Relaxed structures from a DFT study of these cases:
- a 2-atom Ru cluster on bare NiAl(110)
- a single Ru adatom on bare NiAl(110)
- a 3-atom Ru cluster on bare NiAl(110)
- a 4-atom Ru cluster on bare NiAl(110)
- a 5-atom Ru cluster on bare NiAl(110)
- a 6-atom Ru cluster on bare NiAl(110)

They can include metastable forms and reference structures, such as a clean host or a free molecule. Learned potentials proposed many of the starting structures, and made any amorphous part.

A slab (Al32Ni32Ru6, net moment 0.2 μB), relaxed in r2SCAN+rVV10 with the first 32 atoms held:
70
Lattice="11.4299 0 0 -5.7149 8.0822 0 0 0 24.6" pbc="T T F"
Al 1.429 0 2
Al 4.286 0 2
Al 7.144 0 2
Al 10.001 0 2
Ni 0 2.021 2
Ni 2.858 2.021 2
Ni 5.715 2.021 2
Ni 8.572 2.021 2
Al -1.429 4.041 2
Al 1.429 4.041 2
Al 4.286 4.041 2
Al 7.144 4.041 2
Ni -2.858 6.062 2
Ni 0 6.062 2
Ni 2.858 6.062 2
Ni 5.715 6.062 2
Ni 0 0 4.021
Ni 2.858 0 4.021
Ni 5.715 0 4.021
Ni 8.572 0 4.021
Al -1.429 2.021 4.021
Al 1.429 2.021 4.021
Al 4.286 2.021 4.021
Al 7.144 2.021 4.021
Ni -2.858 4.041 4.021
Ni 0 4.041 4.021
Ni 2.858 4.041 4.021
Ni 5.715 4.041 4.021
Al -4.286 6.062 4.021
Al -1.429 6.062 4.021
Al 1.429 6.062 4.021
Al 4.286 6.062 4.021
Al 1.433 0.026 6.043
Ni -0.055 2.016 6.033
Ni 8.57 2 6.039
Ni 2.87 2.053 6.039
Al -1.497 4.048 5.968
Al 1.417 4.026 6.01
Al 4.337 4.036 6.045
Al 7.184 4.046 6.04
Ni 2.878 6.024 6.028
Ni -2.863 6.108 6.043
Ni -0.036 6.058 6.005
Al 4.282 0.032 6.054
Ni 5.762 2.01 6.059
Ni 5.746 6.065 6.051
Al 1.448 8.063 6.05
Al 4.266 8.062 6.065
Ni -0.176 3.963 7.835
Ni 2.822 0.083 8.034
Ni 5.748 0.05 8.002
Ni -2.792 4.05 8.048
Ni 2.892 4.021 7.972
Ni 5.864 4.053 8.004
Al 1.382 5.995 7.971
Ni -5.715 8.081 7.958
Al 1.351 2.023 8.061
Al 4.379 2.03 8.114
Al 4.369 6.063 8.127
Al -1.458 6.168 8.094
Ni 2.842 8.027 8.071
Al 7.198 2.022 8.185
Al 9.953 1.961 8.212
Al -4.243 6.092 8.181
Ru 1.146 3.947 9.859
Ru 2.839 2.281 10.031
Ru 4.503 4.034 10.025
Ru 2.775 5.705 9.987
Ru 0.285 6.749 10.025
Ru -1.106 4.687 10.064

A slab (Al32Ni32Ru6, net moment 10.2 μB), relaxed in r2SCAN+rVV10 with the first 32 atoms held:
70
Lattice="11.4299 0 0 -5.7149 8.0822 0 0 0 24.6" pbc="T T F"
Al 1.429 0 2
Al 4.286 0 2
Al 7.144 0 2
Al 10.001 0 2
Ni 0 2.021 2
Ni 2.858 2.021 2
Ni 5.715 2.021 2
Ni 8.572 2.021 2
Al -1.429 4.041 2
Al 1.429 4.041 2
Al 4.286 4.041 2
Al 7.144 4.041 2
Ni -2.858 6.062 2
Ni 0 6.062 2
Ni 2.858 6.062 2
Ni 5.715 6.062 2
Ni 0 0 4.021
Ni 2.858 0 4.021
Ni 5.715 0 4.021
Ni 8.572 0 4.021
Al -1.429 2.021 4.021
Al 1.429 2.021 4.021
Al 4.286 2.021 4.021
Al 7.144 2.021 4.021
Ni -2.858 4.041 4.021
Ni 0 4.041 4.021
Ni 2.858 4.041 4.021
Ni 5.715 4.041 4.021
Al -4.286 6.062 4.021
Al -1.429 6.062 4.021
Al 1.429 6.062 4.021
Al 4.286 6.062 4.021
Al 7.152 0.028 6.04
Al 9.954 0.017 5.976
Al 1.437 4.013 6.039
Al 4.239 4.026 5.976
Ni -2.829 6.062 6.034
Ni 0.031 6.062 6.032
Ni 2.805 6.062 5.969
Ni 5.71 6.062 6.005
Al 4.311 0.003 6.052
Ni 0.007 1.999 6.06
Ni 2.858 1.993 6.068
Ni 5.722 2.042 6.06
Ni 8.572 2.049 6.069
Al -1.405 4.039 6.052
Al 7.173 4.045 6.061
Al -4.257 8.079 6.062
Ni 11.284 0.039 7.889
Ni 5.572 4.003 7.889
Al 4.196 6.062 7.908
Ni 5.79 0.026 7.96
Ni 8.575 0.048 8.004
Ni 0.075 4.015 7.959
Ni 2.86 3.993 8.004
Al 7.036 6.063 8.014
Ni -2.728 4.078 8.071
Al -1.289 6.061 8.136
Ni -2.725 8.046 8.072
Al 1.458 1.979 8.218
Al 4.29 1.988 8.22
Al -1.426 2.055 8.219
Al 7.173 2.062 8.219
Al 1.486 6.062 8.171
Ru 6.905 4.087 9.943
Ru -3.032 6.061 9.944
Ru -4.525 8.035 9.941
Ru 4.495 4.779 10.006
Ru 4.494 7.344 10.007
Ru 6.222 6.063 11.369

A slab (Al32Ni32Ru6, net moment 5.1 μB), relaxed in RPBE with the first 32 atoms held:
70
Lattice="11.4299 0 0 -5.7149 8.0822 0 0 0 24.6" pbc="T T F"
Al 1.429 0 2
Al 4.286 0 2
Al 7.144 0 2
Al 10.001 0 2
Ni 0 2.021 2
Ni 2.858 2.021 2
Ni 5.715 2.021 2
Ni 8.572 2.021 2
Al -1.429 4.041 2
Al 1.429 4.041 2
Al 4.286 4.041 2
Al 7.144 4.041 2
Ni -2.858 6.062 2
Ni 0 6.062 2
Ni 2.858 6.062 2
Ni 5.715 6.062 2
Ni 0 0 4.021
Ni 2.858 0 4.021
Ni 5.715 0 4.021
Ni 8.572 0 4.021
Al -1.429 2.021 4.021
Al 1.429 2.021 4.021
Al 4.286 2.021 4.021
Al 7.144 2.021 4.021
Ni -2.858 4.041 4.021
Ni 0 4.041 4.021
Ni 2.858 4.041 4.021
Ni 5.715 4.041 4.021
Al -4.286 6.062 4.021
Al -1.429 6.062 4.021
Al 1.429 6.062 4.021
Al 4.286 6.062 4.021
Al -1.498 4.047 6.037
Al 1.433 0.025 6.122
Al 4.289 0.026 6.138
Ni -0.056 2.016 6.106
Ni 2.876 2.047 6.112
Ni 5.76 2.008 6.132
Ni 8.569 2.001 6.105
Al 1.421 4.026 6.078
Al 4.334 4.036 6.123
Al 7.177 4.048 6.114
Ni 2.877 6.028 6.101
Ni -2.859 6.106 6.119
Ni -0.034 6.051 6.078
Ni 5.739 6.066 6.13
Al 1.446 8.062 6.135
Al 4.266 8.063 6.145
Ni -0.171 3.978 7.953
Ni 2.884 4.018 8.118
Al 1.389 6.003 8.109
Ni 5.709 8.075 8.109
Ni 2.836 0.073 8.197
Ni 5.747 0.064 8.172
Al 1.358 2.018 8.185
Ni -2.807 4.048 8.205
Ni 5.866 4.054 8.152
Ni 2.851 8.035 8.231
Al 4.376 2.045 8.264
Al 7.203 2.02 8.332
Al 4.36 6.046 8.305
Al -4.24 6.097 8.33
Al -1.447 6.152 8.267
Al 9.964 1.966 8.394
Ru 1.103 3.877 10.046
Ru 2.82 2.206 10.23
Ru 4.499 3.989 10.223
Ru 2.737 5.662 10.184
Ru 0.228 6.665 10.188
Ru -1.168 4.581 10.25

A slab (Al32Ni32Ru6, net moment 6.1 μB), relaxed in RPBE with the first 32 atoms held:
70
Lattice="11.4299 0 0 -5.7149 8.0822 0 0 0 24.6" pbc="T T F"
Al 1.429 0 2
Al 4.286 0 2
Al 7.144 0 2
Al 10.001 0 2
Ni 0 2.021 2
Ni 2.858 2.021 2
Ni 5.715 2.021 2
Ni 8.572 2.021 2
Al -1.429 4.041 2
Al 1.429 4.041 2
Al 4.286 4.041 2
Al 7.144 4.041 2
Ni -2.858 6.062 2
Ni 0 6.062 2
Ni 2.858 6.062 2
Ni 5.715 6.062 2
Ni 0 0 4.021
Ni 2.858 0 4.021
Ni 5.715 0 4.021
Ni 8.572 0 4.021
Al -1.429 2.021 4.021
Al 1.429 2.021 4.021
Al 4.286 2.021 4.021
Al 7.144 2.021 4.021
Ni -2.858 4.041 4.021
Ni 0 4.041 4.021
Ni 2.858 4.041 4.021
Ni 5.715 4.041 4.021
Al -4.286 6.062 4.021
Al -1.429 6.062 4.021
Al 1.429 6.062 4.021
Al 4.286 6.062 4.021
Al 9.952 0.014 6.044
Al 4.237 4.028 6.045
Ni 2.806 6.062 6.031
Al 4.311 0.008 6.133
Al 7.148 0.03 6.119
Ni 0.007 1.996 6.138
Ni 5.722 2.046 6.138
Al -1.404 4.034 6.133
Al 1.433 4.012 6.119
Al 7.176 4.049 6.126
Ni -2.825 6.062 6.109
Ni 0.028 6.062 6.092
Ni 5.718 6.062 6.089
Al -4.253 8.075 6.126
Ni 2.857 1.995 6.153
Ni 8.572 2.047 6.153
Ni 11.302 0.045 7.989
Ni 5.588 3.997 7.989
Al 4.194 6.062 8.04
Ni 5.787 0.037 8.11
Ni 0.072 4.005 8.11
Ni 8.564 0.056 8.162
Ni 2.849 3.985 8.162
Ni -2.733 4.081 8.22
Al 7.038 6.062 8.207
Ni -2.733 8.043 8.221
Al -1.284 6.062 8.274
Al 1.479 6.062 8.317
Al -1.423 2.045 8.414
Al 1.456 1.966 8.415
Al 4.292 1.997 8.415
Al 7.171 2.076 8.415
Ru 6.904 4.15 10.133
Ru -4.526 7.972 10.132
Ru 4.547 4.791 10.168
Ru -2.969 6.061 10.17
Ru 4.547 7.333 10.168
Ru 6.22 6.061 11.691
